Relaxed surfaces of InSe (P-6m2)

Miller indices refer to the conventional cell with roughly a = 4.0 Å, c = 18.1 Å. A slab's termination, or an adsorbate's site, needn't be the most stable one. Unless it was free, the lattice is the bulk crystal's, which may come from another functional.

A (0001) slab (4 In and 4 Se atoms), relaxed in r2SCAN+rVV10 with the first 4 atoms held:
8
Lattice="4.0561 0 0 -2.0281 3.5127 0 0 0 28.0927" pbc="T T F"
In 0 0 11.262
Se 2.028 1.171 12.549
Se 0 0 15.547
In 0 2.342 16.833
Se 2.028 1.171 7.228
In 0 0 8.475
In 0 2.342 19.619
Se 0 0 20.867

A (0001) slab (8 In and 8 Se atoms), relaxed in r2SCAN+rVV10 with the first 8 atoms held:
16
Lattice="4.0561 0 0 -2.0281 3.5127 0 0 0 44.8442" pbc="T T F"
Se 0 0 15.547
In 0 2.342 16.833
In 0 2.342 19.637
Se 0 0 20.923
Se 2.028 1.171 23.921
In 0 0 25.208
In 0 0 28.013
Se 2.028 1.171 29.3
Se 2.028 1.171 7.191
In 0 0 8.439
In 0 0 11.226
Se 2.028 1.171 12.474
Se 0 0 32.372
In 0 2.342 33.618
In 0 2.342 36.406
Se 0 0 37.653
